Relaxed structures: I4/mmm La2BiO2(103) on Im-3m W(110)

3 cells of La2BiO2(103) on 16 of W(110), with [33-1] along [1-1-1]; the film is strained by +1.4% and −1.9% in the plane and +0.2% along its normal. The learned potential PET-MAD placed the film on the substrate, for up to three pairs of terminations. DFT then relaxed up to 6 Å on each side of the interface, with the rest of the substrate held and the rest of the film rigid, and the same atoms of each slab alone.

The interface (12 Bi, 24 La, 24 O and 96 W atoms), relaxed in r2SCAN+rVV10:
156
Lattice="10.9426 0 0 4.5594 10.3168 0 0 0 38.4" pbc="T T F"
W 0.913 1.292 7.222
W 3.648 1.292 7.222
W 6.384 1.292 7.222
W 9.12 1.292 7.222
W 2.737 3.872 7.222
W 5.472 3.872 7.222
W 8.208 3.872 7.222
W 10.944 3.872 7.222
W 4.56 6.451 7.222
W 7.296 6.451 7.222
W 10.032 6.451 7.222
W 12.767 6.451 7.222
W 6.384 9.03 7.222
W 9.12 9.03 7.222
W 11.855 9.03 7.222
W 14.591 9.03 7.222
W 0.001 0.001 9.373
W 2.737 0.001 9.373
W 5.472 0.001 9.373
W 8.208 0.001 9.373
W 1.825 2.58 9.373
W 4.561 2.58 9.373
W 7.296 2.58 9.373
W 10.032 2.58 9.373
W 3.649 5.16 9.373
W 6.384 5.16 9.373
W 9.12 5.16 9.373
W 11.856 5.16 9.373
W 5.472 7.739 9.373
W 8.208 7.739 9.373
W 10.944 7.739 9.373
W 13.68 7.739 9.373
W 0.912 1.29 11.601
W 3.647 1.29 11.601
W 6.383 1.29 11.601
W 9.119 1.29 11.601
W 2.736 3.869 11.601
W 5.471 3.869 11.601
W 8.207 3.869 11.601
W 10.943 3.869 11.601
W 4.559 6.448 11.601
W 7.295 6.448 11.601
W 10.031 6.448 11.601
W 12.766 6.448 11.601
W 6.383 9.027 11.601
W 9.119 9.027 11.601
W 11.854 9.027 11.601
W 14.59 9.027 11.601
W 0.003 0.001 13.847
W 8.206 0.002 13.838
W 1.823 2.562 13.837
W 4.555 2.576 13.841
W 7.3 2.581 13.843
W 10.032 2.581 13.835
W 3.65 5.151 13.826
W 6.386 5.157 13.836
W 9.115 5.16 13.842
W 11.854 5.162 13.826
W 5.477 7.743 13.841
W 10.933 7.745 13.833
W 13.679 7.746 13.829
W 5.468 0.008 13.85
W 8.205 7.744 13.854
W 7.3 10.313 13.856
W 2.735 3.85 16.045
W 4.566 6.446 16.036
W 12.753 6.462 16.029
W 0.926 1.272 16.095
W 3.645 1.282 16.124
W 6.373 1.315 16.068
W 9.121 1.289 16.08
W 5.5 3.845 16.078
W 8.197 3.881 16.076
W 10.952 3.874 16.051
W 7.289 6.437 16.073
W 10.034 6.457 16.091
W 6.365 9.038 16.128
W 9.109 9.029 16.1
W 11.839 9.044 16.068
W 14.605 9.02 16.065
W 10.089 2.597 18.141
W 3.612 5.13 18.091
W 8.167 0.012 18.168
W 13.654 7.704 18.169
W 5.51 0.021 18.293
W 1.781 2.583 18.325
W 4.567 2.567 18.305
W 11.902 5.15 18.285
W 6.408 5.207 18.273
W 9.177 5.214 18.274
W 5.388 7.666 18.296
W 8.222 7.748 18.252
W 10.979 7.728 18.335
W 7.356 2.685 18.448
W 7.28 10.312 18.38
W 15.429 10.234 18.532
O 5.903 6.439 20.094
O 7.831 2.899 20.447
O 15.081 10.159 20.529
Bi 9.233 8.841 20.674
Bi 10.946 5.693 20.841
Bi 2.652 1.79 20.887
La 3.894 5.236 21.106
La 12.965 8.8 21.18
La 6.048 1.719 21.302
La 9.849 1.928 21.278
La 7.592 5.154 21.277
La 5.73 8.65 21.325
O 8.021 0.586 22.041
O 5.71 4.021 22.009
O 3.771 7.462 21.964
O 3.45 4.949 23.427
O 12.356 8.385 23.459
O 5.662 1.504 23.603
La 3.707 0.279 24.192
La 12.5 3.711 24.17
Bi 6.843 7.12 24.245
La 10.409 7.161 24.155
Bi 0.132 0.27 24.262
Bi 8.915 3.724 24.254
La 5.337 3.75 24.315
La 3.255 7.153 24.284
La 7.542 0.275 24.355
O 3.407 2.495 24.939
O 12.241 5.924 24.937
O 10.126 9.349 24.94
O 3.333 0.018 26.492
O 12.148 3.457 26.492
O 10.02 6.896 26.492
La 10.278 2.259 27.213
La 8.15 5.698 27.213
La 6.022 9.136 27.213
La 3.078 2.25 27.271
La 11.893 5.689 27.271
La 9.765 9.128 27.271
Bi 6.598 2.161 27.526
Bi 4.471 5.6 27.526
Bi 13.285 9.039 27.526
O 1.171 1.018 28.045
O 9.986 4.457 28.045
O 7.858 7.896 28.045
O 10.099 2.125 29.648
O 7.971 5.564 29.648
O 5.843 9.003 29.648
Bi 4.744 0.98 30.134
Bi 2.616 4.419 30.134
Bi 11.431 7.858 30.134
La 0.999 0.89 30.318
La 9.814 4.329 30.318
La 7.686 7.768 30.318
La 8.246 0.954 30.527
La 6.119 4.393 30.527
La 3.991 7.832 30.527
O 7.987 3.17 31.193
O 5.859 6.609 31.193
O 14.674 10.047 31.193

The strained slab of I4/mmm La2BiO2(103) alone (12 Bi, 24 La and 24 O atoms), relaxed in r2SCAN+rVV10:
60
Lattice="10.9426 0 0 4.5594 10.3168 0 0 0 24" pbc="T T F"
O 7.85 2.957 6.633
O 5.701 6.406 6.631
O 14.623 9.89 6.674
Bi 10.963 5.649 7.187
Bi 9.232 8.331 7.182
La 7.525 5.148 7.324
La 5.954 1.76 7.362
La 9.715 1.752 7.368
La 3.802 5.232 7.36
La 5.485 8.61 7.371
La 12.721 8.7 7.392
Bi 2.293 1.782 7.46
O 7.813 0.568 8.124
O 5.624 3.957 8.081
O 3.583 7.432 8.132
O 5.614 1.541 9.642
O 3.469 4.998 9.639
O 12.339 8.456 9.683
La 3.666 0.319 10.335
La 12.478 3.755 10.331
La 10.381 7.21 10.346
La 5.302 3.747 10.434
La 7.458 0.327 10.476
Bi 10.956 0.269 10.529
Bi 8.81 3.715 10.514
Bi 6.709 7.118 10.518
La 3.207 7.199 10.477
O 3.418 2.544 11.169
O 12.244 5.982 11.164
O 10.112 9.429 11.162
O 3.332 0.081 12.688
O 12.146 3.52 12.688
O 10.019 6.959 12.688
La 10.277 2.322 13.409
La 8.149 5.761 13.409
La 6.021 9.199 13.409
La 3.077 2.313 13.467
La 11.891 5.752 13.467
La 9.764 9.191 13.467
Bi 6.597 2.224 13.723
Bi 4.469 5.663 13.723
Bi 13.284 9.102 13.723
O 1.17 1.081 14.242
O 9.985 4.519 14.242
O 7.857 7.958 14.242
O 10.098 2.188 15.844
O 7.97 5.627 15.844
O 5.842 9.066 15.844
Bi 4.743 1.043 16.33
Bi 2.615 4.482 16.33
Bi 11.43 7.921 16.33
La 0.998 0.953 16.515
La 9.813 4.392 16.515
La 7.685 7.831 16.515
La 8.245 1.017 16.724
La 6.117 4.456 16.724
La 3.99 7.895 16.724
O 7.986 3.232 17.39
O 5.858 6.671 17.39
O 14.673 10.11 17.39
